Relaxed structures: amorphous Mo78W22

A learned potential made each cell by melting and quenching, and DFT then relaxed it at 0 K.

A cell of the glass, with its volume free (Mo78W22), relaxed in r2SCAN:
100
Lattice="11.7397 0 0 0 11.7397 0 0 0 11.7397" pbc="T T T"
W 4.827 5.785 0.041
Mo 5.868 10.525 0.012
W 7.052 7.89 0.309
Mo 2.931 10.007 0.306
W 0.767 11.501 0.277
Mo 8.784 5.755 0.383
Mo 10.237 1.316 0.535
Mo 3.656 0.821 0.723
Mo 10.928 3.833 0.671
Mo 11.571 6.443 0.732
Mo 2.59 7.458 0.716
Mo 1.478 2.36 0.829
Mo 2.083 4.873 0.91
Mo 8.229 3.38 1.449
Mo 9.681 8.393 1.369
Mo 4.557 3.246 1.552
W 6.236 1.063 1.659
Mo 0.679 9.055 1.741
Mo 5.072 8.123 1.933
Mo 7.429 10.165 2.014
Mo 6.404 5.269 2.113
Mo 10.595 10.717 2.163
Mo 8.713 0.683 2.594
W 4.741 10.64 2.589
Mo 2.097 11.558 2.66
Mo 0.048 1.391 2.843
Mo 9.789 5.667 2.85
Mo 3.565 5.801 2.852
Mo 7.747 7.443 2.905
W 0.441 4.31 3.025
W 2.879 8.791 3.241
Mo 2.477 2.794 3.384
Mo 9.754 3.032 3.445
Mo 1.23 6.757 3.372
Mo 6.975 2.607 3.7
Mo 10.675 7.968 3.709
Mo 4.472 1.253 3.789
W 4.844 4.01 4.207
Mo 8.867 9.879 4.176
Mo 0.387 10.189 4.414
Mo 5.711 6.563 4.463
Mo 6.789 11.66 4.518
Mo 6.043 9.107 4.64
Mo 7.698 4.866 4.701
W 10.298 0.493 4.813
Mo 3.676 10.594 5.132
W 1.642 0.573 5.226
Mo 0.18 2.842 5.444
Mo 2.02 4.903 5.44
Mo 10.61 5.17 5.377
Mo 8.646 7.239 5.355
Mo 3.547 7.506 5.438
Mo 8.989 2.549 5.945
Mo 0.306 7.379 5.913
Mo 3.325 2.383 5.99
Mo 6.268 2.508 6.246
Mo 10.374 9.583 6.337
Mo 4.773 4.902 6.634
W 8.457 0.091 6.749
W 1.674 9.511 6.689
Mo 7.482 9.459 6.804
W 5.422 11.657 6.809
W 6.537 6.95 7.002
Mo 11.426 0.198 7.168
Mo 8.409 4.802 7.522
Mo 2.427 6.862 7.482
Mo 0.209 5.127 7.641
W 4.713 9.137 7.61
Mo 2.789 11.544 7.7
Mo 1.321 2.266 7.773
Mo 9.259 7.332 7.885
Mo 10.429 3.117 8.047
Mo 4.448 2.025 8.259
Mo 2.851 4.227 8.341
Mo 11.732 8.017 8.509
Mo 7.498 2.251 8.576
W 4.624 6.594 8.825
Mo 9.635 9.944 8.781
Mo 5.892 4.221 8.927
W 6.949 11.314 9.018
Mo 0.626 10.924 9.311
Mo 9.528 0.696 9.388
W 6.961 8.746 9.385
W 2.541 8.876 9.363
Mo 4.359 10.965 9.704
W 10.545 5.652 9.813
Mo 7.406 6.097 9.792
Mo 2.515 1.386 10.047
Mo 11.681 1.655 10.138
Mo 1.904 6.357 10.104
W 0.853 4.05 10.229
Mo 9.181 3.433 10.367
Mo 5.436 1.527 10.597
Mo 9.439 7.894 10.559
Mo 4.706 8.237 10.727
W 3.652 3.64 10.799
Mo 0.202 8.742 10.965
Mo 6.63 3.731 11.349
Mo 8.735 10.327 11.252
Mo 7.853 1.06 11.415

A cell of the glass, with its volume free (Mo78W22), relaxed in r2SCAN:
100
Lattice="11.7454 0 0 0 11.7454 0 0 0 11.7454" pbc="T T T"
Mo 0.511 4.844 0.028
Mo 9.664 5.021 0.216
Mo 7.767 2.995 0.348
Mo 4.695 6.671 0.283
Mo 7.114 5.659 0.386
W 0.902 9.599 0.539
Mo 4.924 3.513 0.6
Mo 2.057 2.42 0.741
W 4.505 0.577 0.772
W 10.734 2.629 1.061
Mo 6.75 8.24 1.074
Mo 9.639 9.738 1.087
Mo 1.848 7.237 1.191
W 3.926 9.433 1.48
Mo 9.258 7.077 1.635
W 6.617 10.734 1.807
Mo 2.184 11.741 1.783
W 2.816 4.845 1.949
Mo 11.436 0.049 2.08
Mo 8.766 0.71 2.365
Mo 6.304 1.732 2.421
Mo 11.458 5.307 2.396
Mo 8.669 4.143 2.589
W 11.268 8.352 2.712
Mo 5.758 4.407 2.821
Mo 4.13 7.16 2.939
Mo 3.723 2.259 2.97
Mo 6.944 6.706 3.073
Mo 1.952 9.424 3.135
Mo 1.212 2.506 3.272
Mo 8.414 9.18 3.387
Mo 4.379 11.531 3.597
Mo 10.473 2.278 3.655
Mo 5.798 9.241 4.02
Mo 1.534 6.867 4.088
Mo 9.801 6.25 4.202
Mo 10.53 10.763 4.23
Mo 3.43 4.643 4.385
Mo 6.926 11.675 4.436
Mo 1.951 0.105 4.472
W 7.765 2.489 4.529
Mo 0.636 4.371 4.838
Mo 5.221 2.344 5.12
Mo 7.135 5.088 5.059
Mo 3.471 9.291 5.235
Mo 4.644 6.789 5.49
Mo 0.632 9.09 5.516
Mo 9.829 3.99 5.563
Mo 7.524 7.633 5.583
Mo 10 8.358 5.624
Mo 9.438 0.769 5.939
Mo 0.133 1.565 6.026
W 2.636 2.349 6.039
Mo 7.86 10.208 6.194
Mo 4.387 11.606 6.455
Mo 11.648 6.201 6.6
Mo 2.31 5.438 6.72
W 4.764 4.56 6.788
W 1.642 11.055 6.896
W 6.938 0.994 6.995
Mo 5.448 8.669 6.979
Mo 7.16 3.673 7.211
Mo 9.163 6.004 7.226
Mo 10.606 10.415 7.204
W 2.225 8.009 7.309
W 0.232 3.581 7.698
Mo 9.439 2.724 7.795
Mo 6.74 6.297 7.818
Mo 4.833 2.277 7.886
Mo 8.407 8.693 8.186
Mo 11.016 7.964 8.371
W 3.677 9.873 8.5
Mo 2.274 0.982 8.628
Mo 2.873 3.858 8.585
Mo 4.082 6.619 8.585
Mo 6.488 10.383 8.609
Mo 11.31 0.699 8.656
W 8.776 0.011 8.769
W 10.686 5.327 9.395
Mo 1.301 6.348 9.389
Mo 1.063 9.889 9.381
Mo 5.008 0.313 9.454
Mo 7.169 2.217 9.553
Mo 8.082 4.798 9.655
Mo 5.535 4.547 9.822
Mo 6.11 7.722 9.876
Mo 0.971 2.906 10.17
Mo 10.408 9.87 10.162
Mo 10.105 2.788 10.273
Mo 8.757 7.356 10.419
Mo 3.781 2.231 10.487
W 2.904 8.175 10.629
Mo 7.909 9.845 10.873
Mo 2.788 11.153 10.939
W 3.01 4.988 10.987
Mo 5.164 9.888 11.058
W 0.347 0.385 11.217
W 9.489 0.518 11.439
W 11.282 7.447 11.404
Mo 6.904 0.507 11.483

A cell of the glass, with its volume free (Mo78W22), relaxed in r2SCAN:
100
Lattice="11.7396 0 0 0 11.7396 0 0 0 11.7396" pbc="T T T"
Mo 7.355 7.82 0.081
Mo 0.819 2.181 0.183
Mo 11.036 4.561 0.157
Mo 9.392 9.589 0.304
Mo 2.606 4.656 0.505
Mo 9.685 2.419 0.624
Mo 4.279 10.618 0.553
Mo 8.236 5.236 0.78
Mo 8.345 0.254 0.895
Mo 2.614 7.69 0.875
Mo 5.376 5.979 1.013
Mo 10.134 7.087 1.203
Mo 7.232 2.972 1.368
Mo 11.204 11.652 1.355
Mo 6.815 9.946 1.479
Mo 5.808 0.848 1.876
Mo 4.699 3.201 1.935
Mo 0.141 8.825 2.011
W 4.839 8.297 2.182
Mo 2.44 0.643 2.276
Mo 0.636 5.708 2.252
W 2.206 3.207 2.576
Mo 7.801 7.238 2.61
Mo 2.401 9.835 2.593
Mo 11.46 2.687 2.69
Mo 3.368 5.781 2.839
W 9.549 9.877 2.89
W 9.207 1.458 3.247
Mo 9.596 4.578 3.189
Mo 6.485 4.746 3.264
Mo 4.757 10.815 3.303
Mo 0.087 0.035 3.687
Mo 10.713 6.927 3.785
Mo 7.61 11.335 3.895
Mo 1.99 7.598 3.963
W 6.476 2.162 4.125
Mo 6.79 8.996 4.149
Mo 3.977 1.406 4.348
Mo 5.272 6.75 4.291
W 3.998 3.983 4.662
Mo 0.191 9.391 4.734
Mo 0.983 4.773 4.796
Mo 1.496 2.056 4.87
Mo 2.526 10.96 4.93
W 8.074 6.323 5.035
Mo 9.211 8.723 5.231
Mo 10.584 2.402 5.307
Mo 4.171 8.991 5.372
Mo 9.882 11.384 5.357
Mo 8.109 3.617 5.528
W 5.669 11.241 5.788
Mo 3.116 6.183 5.942
Mo 10.255 5.16 6.082
Mo 5.845 4.981 6.235
Mo 0.206 7.089 6.311
Mo 7.983 1.16 6.448
Mo 0.666 0.147 6.478
W 5.307 2.276 6.545
Mo 6.614 8.08 6.611
W 2.68 3.18 6.901
Mo 2.189 8.845 7.026
Mo 10.925 9.674 7.132
W 3.36 0.07 7.257
Mo 7.977 10.37 7.332
Mo 0.219 3.121 7.392
W 9.349 7.547 7.588
Mo 9.39 3.104 7.867
Mo 7.901 5.508 7.899
W 10.389 0.554 7.992
Mo 1.72 5.755 7.994
W 4.475 7.202 8.091
W 5.1 9.67 8.172
Mo 6.063 0.355 8.369
Mo 4.422 4.659 8.38
W 6.783 3.083 8.528
Mo 0.097 7.941 8.832
Mo 10.907 5.327 8.934
W 4.095 2.127 9.036
Mo 0.932 10.594 8.954
Mo 7.225 8.131 9.142
Mo 1.483 1.297 9.221
W 9.627 9.776 9.436
Mo 8.438 0.923 9.659
Mo 1.785 3.833 9.85
Mo 10.865 2.695 9.915
Mo 2.59 8.537 9.874
Mo 3.766 11.19 9.86
W 6.372 5.853 10.076
Mo 8.443 4.016 10.32
W 9.427 6.825 10.353
W 6.794 10.555 10.448
Mo 3.538 6.12 10.456
Mo 10.842 0.146 10.685
Mo 4.984 8.423 10.892
Mo 5.975 1.276 10.973
Mo 5.075 3.791 10.987
Mo 0.74 6.461 11.027
W 0.058 9.062 11.2
Mo 1.679 11.171 11.601
Mo 3.361 1.725 11.668

A cell of the glass, with its volume free (Mo78W22), relaxed in r2SCAN:
100
Lattice="11.749 0 0 0 11.749 0 0 0 11.749" pbc="T T T"
Mo 9.425 10.433 0.028
Mo 10.131 3.696 0.077
Mo 2.847 7.568 0.449
W 5.762 7.947 0.431
Mo 6.607 10.503 0.354
Mo 9.341 6.071 0.496
Mo 2.036 10.134 0.591
Mo 4.853 5.385 1.06
Mo 11.547 8.299 1.057
Mo 1.033 3.41 1.192
Mo 1.346 0.697 1.271
Mo 8.688 1.332 1.253
Mo 8.519 8.38 1.3
W 3.765 2.304 1.367
W 4.3 9.656 1.797
Mo 6.199 3.252 2.02
Mo 11.065 10.872 1.958
Mo 5.842 0.411 2.242
Mo 6.99 6.104 2.215
Mo 10.97 5.071 2.335
Mo 1.638 6.268 2.302
Mo 8.717 3.812 2.398
Mo 11.184 2.111 2.624
Mo 8.189 10.979 2.662
Mo 3.333 4.446 2.94
Mo 3.268 11.688 2.949
Mo 1.509 8.851 2.998
Mo 6.597 9.056 3.025
Mo 4.367 7.324 3.102
Mo 9.229 6.591 3.454
Mo 2.083 2.078 3.598
Mo 10.189 9.246 3.775
Mo 9.858 0.668 4.084
Mo 0.902 4.226 4.138
W 4.901 2.24 4.158
W 0.833 11.298 4.152
Mo 7.455 1.727 4.385
Mo 11.562 6.676 4.517
Mo 7.443 4.57 4.611
Mo 5.037 5.367 4.624
Mo 5.556 10.955 4.644
Mo 7.284 7.462 4.841
Mo 9.984 3.68 4.87
Mo 3.14 9.667 4.922
Mo 2.465 6.609 5.099
Mo 8.157 10.69 5.323
W 0.189 1.745 5.66
Mo 0.687 8.884 5.672
Mo 3.364 0.851 5.751
W 2.863 3.682 5.781
W 4.909 8.014 5.872
Mo 9.581 8.406 6.085
Mo 10.707 10.973 6.193
Mo 5.328 3.351 6.54
W 9.577 5.72 6.508
W 6.344 0.633 6.706
Mo 9.209 1.222 6.766
Mo 0.852 4.95 6.849
Mo 7.863 3.351 6.875
Mo 6.75 6.145 6.935
W 1.59 11.133 6.872
Mo 6.905 9.391 7.105
Mo 3.884 5.981 7.253
W 4.316 10.414 7.313
W 10.753 3.334 7.493
Mo 0.05 7.223 7.54
Mo 2.691 8.43 7.74
Mo 1.683 1.982 7.832
Mo 8.885 10.578 8.279
Mo 8.823 7.577 8.384
W 11.543 9.601 8.358
Mo 11.368 0.678 8.697
W 3.115 3.912 8.704
Mo 5.627 7.835 8.729
Mo 4.391 1.458 8.752
Mo 5.802 4.605 8.878
W 6.888 2.119 9.021
Mo 8.379 4.851 9.08
Mo 10.725 5.578 9.332
Mo 1.737 6.055 9.337
W 5.889 11.078 9.336
Mo 2.408 11.027 9.361
Mo 9.466 2.564 9.507
Mo 0.494 3.523 9.906
Mo 7.564 9.114 10.14
Mo 4.216 6.31 10.195
W 1.313 8.433 10.192
Mo 8.429 0.333 10.278
W 10.264 8.138 10.487
W 4.197 9.345 10.479
Mo 2.151 1.77 10.626
Mo 7.239 6.481 10.767
Mo 0.092 10.771 10.813
W 4.737 3.265 10.891
Mo 6.296 1.391 11.53
Mo 11.078 1.367 11.512
Mo 7.371 3.922 11.494
Mo 2.628 4.636 11.536
W 4.017 0.103 11.609
Mo 0.309 5.968 11.646

A cell of the glass, with its volume free (Mo78W22), relaxed in r2SCAN:
100
Lattice="11.7466 0 0 0 11.7466 0 0 0 11.7466" pbc="T T T"
Mo 3.822 10.963 0.073
W 2.003 1.286 0.282
Mo 9.006 1.388 0.286
W 11.205 2.85 0.41
Mo 9.302 7.412 0.439
Mo 1.983 3.825 0.658
Mo 7.293 8.89 1.091
Mo 11.328 0.267 1.299
W 4.601 4.57 1.266
Mo 2.057 6.276 1.265
Mo 6.729 6.266 1.26
Mo 7.071 3.21 1.386
Mo 4.453 8.002 1.413
W 1.851 8.795 1.79
Mo 9.178 4.922 1.97
Mo 5.418 10.76 1.983
Mo 4.031 1.662 2.118
Mo 10.972 9.517 2.118
Mo 8.801 11.029 2.359
Mo 11.259 6.984 2.455
Mo 9.793 2.13 2.664
Mo 2.146 11.249 2.697
Mo 6.896 1.046 2.812
W 1.08 1.932 2.836
W 0.065 4.424 2.816
Mo 8.619 7.846 3.08
W 2.79 4.111 3.198
Mo 4.343 6.196 3.418
Mo 5.916 8.301 3.618
Mo 5.407 3.398 3.654
W 6.851 5.607 3.776
Mo 1.647 6.494 3.977
W 3.433 8.853 4.075
Mo 11.246 11.687 4.071
W 0.816 9.237 4.242
Mo 8.031 3.157 4.339
Mo 7.018 10.496 4.368
Mo 4.465 11.213 4.385
Mo 9.426 5.357 4.525
Mo 3.357 1.759 4.636
Mo 10.964 2.477 4.948
Mo 8.706 0.753 5.027
Mo 9.548 9.949 4.958
Mo 1.628 3.491 5.349
W 10.728 7.607 5.28
Mo 7.682 7.714 5.522
Mo 5.848 1.736 5.646
Mo 1.525 0.368 5.667
Mo 4.172 4.444 5.767
Mo 4.539 6.99 6.029
W 11.615 5.152 6.054
Mo 6.794 4.722 6.291
W 1.741 7.392 6.387
Mo 2.843 9.711 6.508
Mo 5.376 9.454 6.604
W 0.079 9.841 6.709
Mo 9.465 3.46 6.783
Mo 4.324 0.222 7.133
Mo 10.304 0.338 7.132
Mo 9.196 6.186 7.106
Mo 7.502 10.769 7.067
Mo 7.68 1.741 7.4
Mo 0.269 2.466 7.451
Mo 3.038 2.507 7.543
Mo 9.239 8.972 7.48
Mo 2.038 5.061 7.742
Mo 6.866 7.356 7.91
Mo 11.498 7.243 8.131
Mo 1.37 11.699 8.281
Mo 4.822 5.185 8.383
Mo 5.451 2.611 8.489
Mo 4.025 7.598 8.531
Mo 7.835 4.54 8.724
W 10.939 4.796 8.931
W 1.57 8.812 8.873
Mo 3.698 10.203 9.097
Mo 10.895 9.883 9.241
W 9.803 2.455 9.364
Mo 5.898 11.628 9.371
W 8.754 11.691 9.412
Mo 3.251 0.944 9.747
Mo 9.423 6.959 9.685
Mo 0.946 3.071 9.873
Mo 7.936 9.247 9.876
Mo 1.826 5.947 10.106
Mo 11.441 0.651 10.236
Mo 7.314 2.135 10.257
W 3.482 3.621 10.26
Mo 6.847 6.826 10.399
Mo 6.055 4.281 10.795
Mo 5.481 9.153 10.898
Mo 4.349 6.27 10.973
Mo 2.868 8.377 11.087
Mo 8.765 4.59 11.212
W 0.112 7.953 11.357
W 1.07 10.502 11.386
Mo 5.082 1.718 11.598
W 9.787 10.249 11.602
Mo 11.37 5.409 11.725
Mo 7.061 11.424 11.722
